Relaxed structures: amorphous Ge5Te70Se25

A learned potential made each cell by melting and quenching, and DFT then relaxed it at 0 K.

A cell of the glass, with its volume free (5 Ge, 25 Se and 70 Te atoms), relaxed in r2SCAN+rVV10:
100
Lattice="15.1435 0 0 0 15.1435 0 0 0 15.1435" pbc="T T T"
Ge 12.532 6.005 0.021
Te 6.909 7.085 0.052
Te 7.167 3.137 0.439
Te 8.254 0.465 0.554
Te 3.971 0.949 0.634
Te 3.64 10.977 0.57
Se 10.701 4.685 0.701
Te 9.863 12.771 0.778
Te 9.186 8.431 0.946
Te 1.699 14.602 0.991
Te 14.282 2.219 1.438
Se 6.059 10.577 1.363
Te 12.43 0.101 1.664
Se 14.042 6.465 1.803
Se 4.722 5.267 2.141
Te 13.837 12.646 2.249
Te 9.962 6.288 2.633
Te 2.871 12.71 2.664
Te 2.341 4.58 2.83
Te 3.417 8.376 3.071
Te 15.035 9.992 3.063
Te 12.769 8.239 3.182
Te 9.258 11.635 3.197
Te 8.328 0.648 3.456
Se 5.883 1.454 3.632
Te 6.592 12.284 3.603
Se 15.065 2.512 3.836
Te 10.202 2.958 3.901
Te 11.759 0.35 4.391
Te 2.433 1.928 4.399
Te 1.86 6.692 4.733
Se 3.718 10.253 4.651
Te 12.458 4.652 4.772
Te 1.737 14.383 5.228
Se 6.926 8.825 5.3
Te 12.818 12.92 5.328
Se 6.967 4.685 5.616
Te 9.229 7.763 5.598
Te 10.878 10.034 5.739
Te 0.046 11.02 5.661
Te 7.991 13.398 5.943
Se 4.158 13.861 5.978
Te 5.283 1.01 6.094
Te 8.848 2.709 6.554
Te 1.848 9.075 6.804
Te 13.086 3.085 6.992
Te 5.322 7.997 7.189
Se 15.009 4.956 7.286
Te 10.925 0.878 7.436
Se 3.298 4.282 7.405
Ge 6.577 5.723 7.636
Te 6.864 11.598 7.68
Te 13.929 13.503 7.824
Te 10.715 5.183 7.959
Se 12.12 9.982 8.007
Te 0.017 7.96 8.644
Ge 1.399 3.967 8.823
Se 1.255 1.549 8.951
Se 5.035 4.459 9.025
Te 11.559 12.27 8.982
Te 7.5 2.419 9.328
Te 8.504 6.224 9.322
Te 2.823 13.712 9.339
Te 3.833 11.038 9.448
Te 5.355 0.267 9.495
Te 7.401 13.235 9.854
Te 9.78 1.1 10.082
Te 12.267 6.352 10.193
Te 5.955 8.712 10.15
Te 0.535 10.329 10.168
Te 9.14 10.793 10.238
Se 13.341 2.687 10.434
Te 3.453 6.93 10.542
Se 1.505 4.983 10.944
Ge 0.016 1.281 10.984
Se 14.396 14.174 11.239
Se 13.419 10.15 11.46
Se 10.822 5.034 11.883
Te 3.365 2.724 12.049
Te 4.599 11.954 11.977
Te 1.519 13.071 11.98
Te 2.152 8.547 12.378
Ge 12.458 3.428 12.52
Te 13.839 7.791 12.529
Te 8.383 0.019 12.641
Te 7.474 6.187 12.683
Te 10.351 11.299 12.662
Te 5.654 9.559 12.949
Se 1.139 1.938 12.987
Te 8.073 3.4 12.984
Te 11.059 14.378 12.957
Te 4.731 0.492 13.163
Se 14.06 4.763 13.777
Se 11.818 1.703 13.98
Se 11.754 8.021 14.103
Se 0.809 11.299 14.133
Te 7.961 11.142 14.309
Te 2.061 6.558 14.533
Te 4.106 4.734 14.768
Te 13.552 11.677 14.777

A cell of the glass, with its volume free (5 Ge, 25 Se and 70 Te atoms), relaxed in r2SCAN+rVV10:
100
Lattice="15.1156 0 0 0 15.1156 0 0 0 15.1156" pbc="T T T"
Te 12.28 6.511 0.287
Se 11.292 2.909 0.77
Te 1.669 9.678 1.041
Se 3.658 1.301 1.149
Te 12.358 11.01 1.129
Se 7.241 13.442 1.147
Se 11.103 14.29 1.258
Te 0.074 14.735 1.316
Te 5.009 3.467 1.737
Te 3.226 11.866 1.782
Te 1.34 2.213 1.872
Se 8.82 9.648 2.236
Te 5.47 10.362 2.19
Te 6.104 6.482 2.311
Te 8.806 7.096 2.543
Te 9.882 1.859 2.733
Te 1.03 5.372 2.933
Se 14.156 11.513 2.922
Te 12.192 6.989 2.986
Te 14.851 7.789 3.056
Se 5.169 14.369 3.593
Se 8.9 4.033 3.698
Te 13.851 14.959 3.876
Te 13.078 2.445 4.152
Se 2.077 1.212 4.752
Te 4.075 2.958 4.758
Te 6.501 12.513 4.787
Te 5.995 5.595 5.002
Te 10.648 11.754 5.009
Te 13.14 10.559 5.102
Se 1.988 12.44 5.236
Ge 3.357 14.379 5.192
Te 0.02 4.177 5.269
Se 4.996 9.48 5.348
Te 3.853 7.217 5.744
Te 7.711 1.079 5.784
Te 10.498 4.213 5.868
Te 0.631 8.313 6.268
Te 9.962 8.557 6.309
Se 7.038 9.557 6.624
Te 11.214 14.028 6.596
Te 13.509 6.743 6.658
Ge 6.455 14.122 6.87
Te 2.695 4.205 7.131
Te 3.1 11.25 7.337
Se 4.244 14.852 7.35
Te 9.18 6.094 7.472
Te 13.852 13.025 7.541
Se 12.128 8.75 7.702
Te 8.685 2.338 8.055
Te 5.403 4.426 8.065
Te 12.692 3.642 8.296
Se 0.549 1.392 8.408
Te 1.719 8.115 8.851
Se 7.45 13.471 8.869
Te 11.375 1.191 9.071
Te 1.522 12.761 9.12
Te 8.026 10.453 9.165
Te 10.927 11.527 9.31
Te 5.217 6.772 9.516
Te 1.382 5.379 9.556
Te 14.048 14.889 9.628
Te 4.883 10.233 9.836
Se 8.985 8.182 10.026
Te 11.645 5.326 10.239
Te 7.295 1.274 10.324
Te 14.207 9.171 10.337
Te 4.045 1.687 10.457
Te 1.256 2.274 10.699
Te 10.268 13.779 10.77
Te 5.344 12.685 11
Te 7.574 4.021 11.059
Te 1.062 10.886 11.276
Te 3.61 5.903 11.68
Te 11.904 10.197 11.716
Te 7.414 7.503 11.981
Te 13.278 4.655 12.389
Te 12.649 13.246 12.604
Te 15.106 6.939 12.664
Te 9.707 4.026 12.771
Se 4.066 1.296 12.976
Se 13.037 0.723 13.124
Te 1.679 14.064 13.372
Se 9.212 0.321 13.522
Te 2.41 8.975 13.582
Te 3.955 12.401 13.557
Se 5.257 6.427 13.864
Se 9.125 7.84 13.893
Te 5.86 3.915 14.031
Se 9.687 11.496 13.955
Te 5.733 14.611 14.243
Te 0.378 3.049 14.46
Te 1.707 5.518 14.456
Te 14.789 12.342 14.539
Te 13.439 8.955 14.578
Ge 11.254 0.855 14.654
Se 5.977 9.907 14.76
Se 8.203 3.765 14.969
Ge 8.349 9.803 14.996
Ge 9.199 13.579 15.059

A cell of the glass, with its volume free (5 Ge, 25 Se and 70 Te atoms), relaxed in r2SCAN+rVV10:
100
Lattice="15.0727 0 0 0 15.0727 0 0 0 15.0727" pbc="T T T"
Se 7.233 2.439 0.137
Ge 1.395 1.869 0.242
Te 0.831 10.224 0.225
Se 6.823 13.31 0.224
Se 13.208 13.276 0.164
Se 3.543 2.788 0.535
Te 6.488 7.457 0.66
Ge 11.806 9.205 0.838
Ge 0.314 13.991 0.822
Te 1.662 6.371 0.892
Te 4.442 12.629 1.02
Te 14.3 4.827 1.253
Te 11.204 3.207 1.437
Te 10.538 7.061 1.558
Te 8.584 10.328 1.648
Se 4.548 8.547 1.992
Se 1.3 12.133 1.995
Se 0.356 0.893 2.189
Te 7.893 14.355 2.293
Te 3.323 4.609 2.537
Se 12.777 10.605 2.473
Se 7.292 5.14 2.633
Te 4.499 0.416 2.79
Te 12.265 0.962 2.934
Te 1.239 8.429 2.867
Te 9.754 12.396 3.008
Te 5.03 10.905 3.117
Te 7.973 2.801 3.762
Te 14.211 6.593 3.783
Ge 13.144 8.974 4.147
Te 11.676 4.998 4.281
Se 10.209 0.231 4.355
Te 7.753 6.932 4.389
Te 13.915 13.716 4.355
Te 4.833 2.55 4.609
Se 3.247 6.439 4.773
Te 4.985 13.73 4.975
Te 2.117 14.045 5.011
Se 10.991 8.64 5.058
Se 14.996 10.132 5.135
Te 13.266 2.99 5.324
Te 2.037 2.216 5.398
Te 8.944 3.519 6.241
Te 5.829 6.27 6.305
Te 12.117 14.469 6.308
Te 2.017 4.972 6.419
Te 8.386 9.46 6.616
Te 11.661 6.775 6.842
Te 5.668 9.672 6.759
Te 11.668 11.829 7.134
Te 7.349 1.52 7.424
Te 14.892 8.874 7.524
Te 8.725 12.318 7.527
Te 1.369 13.072 7.518
Te 13.544 4.374 7.903
Te 5.718 12.191 7.926
Te 14.616 0.061 8.115
Te 2.512 8.756 8.072
Te 4.081 3.983 8.353
Se 7.401 6.111 8.449
Te 1.839 2.222 8.565
Se 12.326 2.253 8.628
Te 9.277 15.029 8.686
Se 4.857 0.063 8.815
Te 11.384 8.875 8.97
Te 5.567 7.298 9.821
Te 12.992 13.258 9.861
Te 2.711 10.722 9.995
Te 5.643 2.012 10.195
Te 10.334 6.114 10.305
Te 13.783 8.458 10.425
Te 7.545 9.49 10.61
Se 9.647 3.646 10.837
Te 2.245 5.443 10.844
Te 6.966 13.768 10.76
Te 11.883 2.446 11.213
Te 1.288 2.895 11.313
Te 13.339 5.858 11.279
Se 14.324 14.649 11.67
Te 8.8 11.939 11.76
Se 12.193 11.638 11.967
Te 3.539 8.898 12.058
Te 6.662 5.326 12.22
Te 4.638 13.341 12.324
Se 0.63 6.759 12.363
Te 9.865 7.705 12.614
Te 4.477 1.079 12.677
Te 5.879 10.272 12.705
Ge 13.948 12.746 13.041
Te 7.765 0.928 13.116
Se 0.985 11.614 13.111
Te 4.675 6.329 13.882
Te 10.062 14.651 13.981
Te 11.866 6.325 14.124
Se 1.653 14.87 14.105
Te 11.83 1.698 14.239
Se 15.018 3.393 14.205
Te 8.315 4.587 14.403
Se 13.553 8.389 14.478
Se 10.153 10.451 14.688

A cell of the glass, with its volume free (5 Ge, 25 Se and 70 Te atoms), relaxed in r2SCAN+rVV10:
100
Lattice="15.1362 0 0 0 15.1362 0 0 0 15.1362" pbc="T T T"
Te 1.274 5.471 0.164
Te 13.955 4.085 0.28
Te 9.4 5.406 0.493
Se 12.112 8.779 0.453
Te 8.476 0.275 0.702
Se 1.821 11.266 0.911
Se 0.179 7.774 0.995
Te 4.565 14.66 1.02
Se 12.947 0.039 1.121
Te 1.726 1.212 1.233
Te 5.891 3.413 1.506
Te 10.048 9.813 1.464
Te 2.532 8.961 1.768
Te 13.814 11.231 1.866
Te 6.94 13.456 1.912
Te 5.326 10.294 2.044
Te 11.098 6.586 2.236
Te 9.486 2.144 2.629
Te 6.793 5.776 2.697
Te 14.433 13.783 2.724
Te 14.26 3.148 2.86
Te 11.401 11.543 3.247
Te 14.104 7.673 3.541
Te 7.375 9.148 3.527
Te 4.962 1.911 3.671
Te 1.702 4.199 3.744
Se 4.558 6.595 3.69
Te 2.921 13.191 3.942
Te 11.015 0.301 4.012
Te 11.114 4.473 4.287
Te 8.212 11.933 4.609
Te 1.163 6.711 4.961
Te 7.379 2.332 5.176
Te 1.261 1.806 5.407
Te 0.842 12.43 5.473
Te 9.19 6.049 5.612
Te 4.359 10.088 5.729
Te 3.923 5.13 5.762
Se 12.655 8.285 5.783
Te 9.753 9.881 5.809
Te 4.782 14.258 5.859
Te 9.281 14.327 5.9
Te 1.74 9.907 6.504
Te 13.561 4.041 6.565
Te 11.728 12.774 6.82
Se 9.524 2.424 7.127
Te 7.519 8.632 7.079
Se 5.792 1.844 7.174
Ge 12.689 6.442 7.242
Te 2.276 2.932 7.661
Te 13.836 10.845 7.761
Se 10.384 6.003 7.881
Ge 4.963 11.29 8.04
Te 4.258 7.526 8.141
Se 7.178 12.259 8.213
Te 3.457 13.451 8.216
Te 12.373 15.018 8.476
Te 15.083 14.966 8.509
Se 15.107 3.774 8.614
Te 7.724 2.369 8.855
Se 13.959 7.102 9.132
Se 8.327 8.637 9.505
Te 5.637 5.63 9.603
Te 12.301 8.975 9.745
Se 4.659 9.653 9.742
Te 11.68 3.383 9.758
Ge 8.07 10.993 10.014
Te 14.834 12.518 9.954
Se 2.027 11.774 10.348
Te 10.545 11.911 10.277
Se 5.125 1.959 10.843
Te 3.619 4.038 10.813
Te 9.437 4.352 11.149
Se 9.542 15.121 11.066
Se 10.891 7.309 11.309
Se 13.185 2.838 11.734
Te 1.203 7.73 11.83
Se 6.749 11.188 11.969
Se 14.195 4.955 12.138
Te 1.356 1.742 12.188
Ge 8.975 2.023 12.2
Se 13.195 14.7 12.217
Te 6.677 13.877 12.379
Te 7.025 6.881 12.455
Te 3.619 8.407 12.765
Te 14.663 9.877 12.784
Te 11.1 10.932 12.788
Ge 10.995 14.825 13.011
Te 6.466 1.766 13.106
Te 12.438 6.537 13.171
Te 1.631 11.492 13.407
Te 4.162 13.72 13.537
Se 5.691 5.135 13.766
Se 10.564 1.837 14.004
Te 2.732 2.726 14.328
Te 14.736 0.338 14.352
Te 10.061 12.889 14.483
Te 7.986 8.202 14.752
Se 6.42 10.323 14.809
Te 4.155 6.908 15.079

A cell of the glass, with its volume free (5 Ge, 25 Se and 70 Te atoms), relaxed in r2SCAN+rVV10:
100
Lattice="15.1453 0 0 0 15.1453 0 0 0 15.1453" pbc="T T T"
Se 9.871 15.11 0.093
Se 7.046 10.148 0.242
Se 2.124 5.03 0.279
Te 13.065 6.411 0.442
Se 6.295 13.7 0.402
Te 14.626 1.941 1.218
Te 12.033 3.255 1.211
Te 1.372 9.148 1.239
Te 2.608 0.294 1.288
Se 9.179 5.264 1.591
Se 10.055 9.179 1.57
Ge 10.918 6.93 1.748
Se 4.489 7.305 2.036
Te 4.147 2.748 2.204
Te 10.484 1.053 2.307
Te 7.67 8.61 2.304
Te 6.793 1.928 2.501
Te 14.245 8.551 2.757
Te 13.567 12.752 3.08
Te 14.927 5.395 3.445
Se 4.97 11.617 3.373
Se 4.136 5.314 3.451
Se 2.18 14.258 3.524
Te 10.912 13.027 3.687
Te 15.065 2.592 3.997
Se 11.567 6.674 4.034
Te 2.681 10.233 4.24
Te 7.588 11.308 4.379
Te 4.611 13.993 4.386
Te 12.061 3.152 4.722
Te 10.501 10.48 4.922
Se 9.437 3.177 5.031
Te 6.216 5.053 5.033
Te 9.337 7.46 5.096
Te 0.032 9.401 5.308
Te 7.805 13.985 5.347
Te 14.501 12.242 5.64
Te 11.942 0.598 5.966
Te 14.485 5.753 6.126
Te 4.382 1.869 6.185
Te 6.017 7.72 6.191
Te 14.562 0.207 6.393
Te 2.958 10.954 6.924
Te 1.936 6.25 6.994
Te 8.767 4.281 7.295
Te 3.212 14.666 7.288
Se 11.056 10.673 7.411
Te 5.736 10.808 7.355
Te 10.553 6.395 7.565
Te 8.954 14.119 7.947
Te 6.49 1.986 8.046
Te 2.175 3.583 8.104
Te 4.723 7.111 8.52
Te 11.552 2.45 8.595
Te 8.881 11.198 8.831
Te 0.217 12.421 9.005
Te 13.629 7.982 9.129
Te 14.141 1.672 9.471
Te 2.239 0.77 9.618
Se 0.114 4.02 9.641
Se 4.695 10.625 9.734
Se 8.516 8.596 9.771
Te 6.309 14.436 9.811
Te 6.851 5.923 9.939
Te 12.969 13.69 9.901
Te 11.615 4.889 10.005
Te 1 7.216 10.068
Te 5.356 3.503 10.231
Te 12.87 10.166 10.624
Te 10.305 0.082 10.791
Te 8.044 2.069 10.992
Te 6.536 11.883 11.056
Te 1.599 12.704 11.394
Te 4.3 0.422 11.502
Te 9.35 4.449 11.695
Se 3.281 5.232 11.832
Te 8.893 8.956 12.227
Se 1.267 10.156 12.479
Te 8.836 13.624 12.571
Te 14.347 13.709 12.638
Ge 13.067 8.704 12.765
Te 0.276 7.438 12.866
Se 14.553 4.565 13.006
Te 10.933 7.211 13.138
Se 1.728 1.745 13.164
Te 14.082 1.928 13.214
Ge 1.764 4.116 13.206
Se 4.311 7.766 13.386
Te 10.746 11.822 13.416
Se 11.536 2.906 13.933
Te 7.953 5.981 14.545
Ge 0.319 10.764 14.586
Se 5.921 4.489 14.708
Se 13.121 10.187 14.665
Te 4.593 9.84 14.93
Te 12.156 13.769 14.941
Se 0.573 13.074 14.997
Te 3.767 13.353 14.956
Te 6.901 0.965 15.062
Ge 4.207 6.128 15.096

A cell of the glass, with its volume free (5 Ge, 25 Se and 70 Te atoms), relaxed in r2SCAN+rVV10:
100
Lattice="15.1699 0 0 0 15.1699 0 0 0 15.1699" pbc="T T T"
Te 7.276 0.674 0.227
Te 10.76 3.382 0.163
Se 9.393 9.316 0.585
Se 5.638 13.929 0.611
Se 7.784 4.119 1.127
Te 10.639 0.082 1.172
Te 0.544 4.447 1.159
Te 5.894 9.837 1.331
Te 8.698 11.622 1.379
Te 11.395 12.523 1.394
Te 3.406 11.068 1.519
Te 14.584 13.535 1.627
Te 3.141 5.074 2.186
Te 15.132 8.215 2.161
Te 2.098 1.381 2.319
Te 2.683 8.015 2.427
Te 13.354 1.416 2.62
Te 11.852 4.228 2.618
Te 10.401 6.648 2.682
Se 6.141 7.58 2.727
Te 2.448 13.952 3.178
Te 8.153 5.161 3.478
Te 9.668 0.321 3.741
Te 14.226 11.479 3.788
Te 5.129 13.671 3.88
Se 6.092 2.808 4.027
Te 0.285 2.23 4.224
Te 14.128 7.457 4.626
Se 2.723 4.956 4.695
Te 8.252 11.739 5.002
Te 12.219 0.281 5.11
Te 5.913 7.988 5.303
Ge 4.402 3.37 5.424
Te 10.744 10.44 5.374
Te 2.133 9.967 5.557
Te 14.618 13.574 5.565
Se 13.562 9.667 5.875
Se 3.282 1.365 6.126
Te 8.51 7.266 6.105
Te 9.401 3.202 6.406
Te 12.22 3.743 6.495
Te 5.021 13.639 6.666
Te 11.976 6.396 6.83
Te 8.668 13.792 6.961
Se 0.867 4.186 7.226
Te 2.636 7.837 7.207
Te 1.824 12.172 7.246
Te 11.3 13.635 7.345
Se 4.961 4.707 7.358
Te 6.187 11.223 7.431
Ge 1.761 2.04 7.829
Te 9.702 9.43 8.004
Se 0.18 0.384 8.1
Te 8.63 5.15 8.112
Se 6.799 1.313 8.61
Te 0.201 7.795 8.691
Te 14.742 11.649 8.88
Ge 5.236 3.055 9.009
Te 5.787 7.864 8.99
Ge 0.551 5.284 9.319
Se 10.68 1.439 9.407
Te 4.294 10.317 9.389
Te 12.188 6.778 9.689
Se 3.102 2.28 9.849
Te 11.225 10.926 10.011
Te 8.129 8.06 10.287
Te 13.489 4.529 10.502
Te 12.846 0.598 10.553
Te 2.773 5.163 10.725
Te 2.585 13.846 10.748
Te 6.112 0.052 10.755
Te 10.121 3.47 10.844
Te 9.796 13.155 10.753
Se 6.114 4.169 10.955
Se 0.647 0.354 11.176
Te 1.108 11.484 11.179
Te 6.405 11.388 11.284
Te 2.37 7.895 11.502
Te 13.917 9.302 11.907
Ge 6.728 2.201 12.135
Se 9.071 2.078 12.708
Se 4.616 11.463 13.102
Te 8.54 12.412 13.107
Te 10.187 9.639 13.247
Te 12.314 0.207 13.27
Se 11.049 7.081 13.37
Se 0.58 0.664 13.545
Te 15.048 7.322 13.508
Te 4.354 8.097 13.475
Te 4.187 13.952 13.55
Te 1.501 4.327 13.711
Se 2.55 1.922 13.832
Te 12.851 10.956 13.902
Se 12.988 2.509 14.208
Se 5.649 2.325 14.253
Te 4.754 5.483 14.275
Te 0.403 12.393 14.444
Te 7.547 5.929 14.547
Se 12.772 6.96 14.915
Se 1.645 10.203 14.902
